Relaxed surfaces of Ta2Sc5N8 (Immm)

Miller indices refer to the conventional cell with roughly a = 6.3 Å, b = 6.3 Å, c = 8.9 Å. A slab's termination, or an adsorbate's site, needn't be the most stable one. Unless it was free, the lattice is the bulk crystal's, which may come from another functional.

A (110) slab (24 N, 15 Sc and 6 Ta atoms), relaxed in r2SCAN with the first 15 atoms held:
45
Lattice="6.2957 0 0 -0.0465 6.2955 0 0 0 26.1749" pbc="T T F"
N 6.217 6.263 11.885
Sc 1.584 1.595 11.998
Sc 4.732 1.595 11.998
N 6.252 3.211 11.998
Sc 1.56 4.743 11.998
Ta 4.708 4.743 11.998
N 3.164 6.276 11.998
N 3.2 3.223 12.112
N 4.649 4.684 14.141
Sc 3.191 0.043 14.216
N 4.633 1.736 14.216
Sc 0.02 3.191 14.216
Ta 3.167 3.191 14.216
N 1.701 4.646 14.216
N 1.686 1.698 14.29
N 3.031 3.054 7.373
N 0.028 0.028 7.599
N 3.077 0.049 7.582
Sc 4.703 1.558 7.624
N 0.026 3.078 7.582
Sc 1.523 4.714 7.624
Sc 4.612 4.646 7.655
Ta 1.629 1.641 7.753
N 1.512 1.523 9.698
N 4.835 1.455 9.737
N 1.419 4.846 9.737
Sc 6.252 3.16 9.799
N 4.763 4.798 9.795
Sc 3.114 6.275 9.799
Ta 6.225 6.272 9.793
N 3.142 3.166 16.313
Sc 4.75 4.785 16.433
N 0.105 0.106 16.545
N 3.176 0.115 16.475
Ta 1.662 1.674 16.502
Sc 4.766 1.657 16.461
N 0.091 3.177 16.475
Sc 1.621 4.778 16.461
Ta 0.051 0.052 18.516
N 1.557 1.569 18.46
N 4.891 4.927 18.537
Sc 3.238 0.05 18.687
N 4.956 1.516 18.67
Sc 0.026 3.239 18.687
N 1.479 4.968 18.67

A (001) slab (24 N, 15 Sc and 6 Ta atoms), relaxed in r2SCAN with the first 15 atoms held:
45
Lattice="6.2292 0 0 0 6.3153 0 0 0 26.2388" pbc="T T F"
Sc 3.115 0 11.918
N 1.585 1.713 11.918
N 4.644 1.713 11.918
Ta 0 3.158 11.918
Ta 3.115 3.158 11.918
N 1.585 4.603 11.918
N 4.644 4.603 11.918
N 3.115 3.158 13.984
N 0 3.158 14.094
N 3.115 0 14.211
Sc 1.557 1.579 14.152
Sc 4.672 1.579 14.152
Sc 1.557 4.736 14.152
Sc 4.672 4.736 14.152
N 0 0 14.321
Sc 0 3.158 7.447
N 1.513 1.402 7.465
N 4.716 1.402 7.465
N 1.513 4.913 7.465
N 4.716 4.913 7.465
Ta 0 0 7.605
Ta 3.115 0 7.595
N 0 0 9.525
N 3.115 0 9.583
Sc 1.562 1.617 9.695
Sc 4.667 1.617 9.695
N 0 3.158 9.668
Sc 1.562 4.699 9.695
Sc 4.667 4.699 9.695
N 3.115 3.158 9.845
Ta 0 0 16.381
Ta 3.115 0 16.387
N 1.525 1.446 16.403
N 4.704 1.446 16.403
Sc 0 3.158 16.353
N 1.525 4.869 16.403
N 4.704 4.869 16.403
N 3.115 0 18.44
N 0 0 18.541
Sc 1.589 1.638 18.55
Sc 4.64 1.638 18.55
N 0 3.158 18.501
Sc 1.589 4.678 18.55
Sc 4.64 4.678 18.55
N 3.115 3.158 18.903
